Relaxed surfaces of FeCuSn (P4/nmm)

Miller indices refer to the conventional cell with roughly a = 3.9 Å, c = 6.3 Å. A slab's termination, or an adsorbate's site, needn't be the most stable one. Unless it was free, the lattice is the bulk crystal's, which may come from another functional.

A (001) slab (4 Cu, 4 Fe and 4 Sn atoms), relaxed in r2SCAN:
12
Lattice="3.7938 0 0 0 3.7938 0 0 0 24.9277" pbc="T T F"
Sn 0.948 0.948 7.085
Cu 2.845 2.845 7.481
Fe 2.845 0.948 9.22
Fe 0.948 2.845 9.22
Cu 0.948 0.948 10.945
Sn 2.845 2.845 11.333
Sn 0.948 0.948 13.592
Cu 2.845 2.845 13.979
Fe 2.845 0.948 15.707
Fe 0.948 2.845 15.707
Cu 0.948 0.948 17.45
Sn 2.845 2.845 17.847

A (112) slab (20 Cu, 20 Fe and 20 Sn atoms), relaxed in r2SCAN:
60
Lattice="5.3652 0 0 0 16.8495 0 0 0 23.1291" pbc="T T F"
Sn 0 4.394 6.998
Sn 0 12.819 6.998
Cu 2.683 4.585 7.378
Cu 2.683 13.009 7.378
Cu 2.683 0.405 7.626
Sn 0 0.602 7.645
Cu 2.683 8.83 7.626
Sn 0 9.027 7.645
Fe 1.331 6.646 7.678
Fe 4.035 6.646 7.678
Fe 1.331 15.071 7.678
Fe 4.035 15.071 7.678
Sn 2.683 2.56 9.15
Sn 2.683 10.985 9.15
Cu 0 2.801 9.23
Cu 0 11.226 9.23
Fe 1.306 4.98 9.548
Fe 4.059 4.98 9.548
Fe 1.306 13.404 9.548
Fe 4.059 13.404 9.548
Cu 0 7.199 9.749
Cu 0 15.624 9.749
Sn 2.683 7.44 9.918
Sn 2.683 15.865 9.918
Sn 0 0.936 11.148
Sn 0 9.361 11.148
Cu 2.683 1.148 11.448
Cu 2.683 9.573 11.448
Fe 1.33 3.3 11.565
Fe 4.036 3.3 11.565
Fe 1.33 11.724 11.565
Fe 4.036 11.724 11.565
Cu 2.683 5.451 11.681
Cu 2.683 13.876 11.681
Sn 0 5.663 11.982
Sn 0 14.088 11.982
Sn 2.683 7.584 13.211
Sn 2.683 16.009 13.211
Cu 0 7.825 13.38
Cu 0 16.249 13.38
Fe 1.306 1.62 13.581
Fe 4.059 1.62 13.581
Fe 1.306 10.044 13.581
Fe 4.059 10.044 13.581
Cu 0 3.798 13.899
Cu 0 12.223 13.899
Sn 2.683 4.039 13.98
Sn 2.683 12.464 13.98
Sn 0 5.997 15.484
Cu 2.683 6.194 15.503
Fe 1.331 8.378 15.451
Fe 4.035 8.378 15.451
Sn 0 14.422 15.484
Cu 2.683 14.618 15.503
Fe 1.331 16.803 15.451
Fe 4.035 16.803 15.451
Cu 2.683 2.015 15.751
Cu 2.683 10.439 15.751
Sn 0 2.205 16.131
Sn 0 10.63 16.131

A (203) slab (16 Cu, 16 Fe and 16 Sn atoms), relaxed in r2SCAN:
48
Lattice="3.7938 0 0 0 17.2713 0 0 0 28.0265" pbc="T T F"
Cu 0.948 2.906 7.435
Sn 2.845 1.269 8.292
Fe 2.845 3.971 8.611
Cu 0.948 10.387 8.856
Sn 0.948 5.741 9.613
Sn 2.845 8.713 9.693
Fe 0.948 2.945 9.904
Cu 0.948 0.43 9.984
Fe 2.845 11.379 10.048
Cu 2.845 4.351 11.036
Sn 0.948 13.129 11.049
Sn 2.845 16.177 11.115
Fe 2.845 1.755 11.183
Fe 0.948 10.318 11.341
Cu 0.948 7.782 11.356
Cu 2.845 11.694 12.488
Fe 0.948 0.502 12.562
Sn 0.948 3.324 12.619
Sn 2.845 6.367 12.645
Fe 2.845 9.112 12.615
Cu 0.948 15.216 12.75
Cu 2.845 1.799 13.735
Sn 2.845 13.796 13.958
Fe 2.845 16.542 13.972
Fe 0.948 7.886 14.056
Sn 0.948 10.632 14.069
Cu 0.948 5.357 14.293
Cu 2.845 9.212 15.278
Sn 0.948 0.789 15.383
Sn 2.845 3.832 15.409
Fe 0.948 15.316 15.412
Fe 2.845 6.655 15.466
Cu 0.948 12.734 15.539
Fe 2.845 14.11 16.686
Cu 2.845 16.646 16.671
Fe 0.948 5.402 16.845
Sn 0.948 8.251 16.912
Cu 0.948 2.805 16.992
Sn 2.845 11.299 16.978
Cu 2.845 6.726 18.044
Fe 0.948 13.049 17.979
Fe 2.845 4.212 18.123
Sn 0.948 15.715 18.334
Sn 2.845 1.416 18.415
Cu 2.845 14.041 19.171
Fe 0.948 3.185 19.417
Sn 0.948 5.888 19.736
Cu 2.845 4.251 20.592
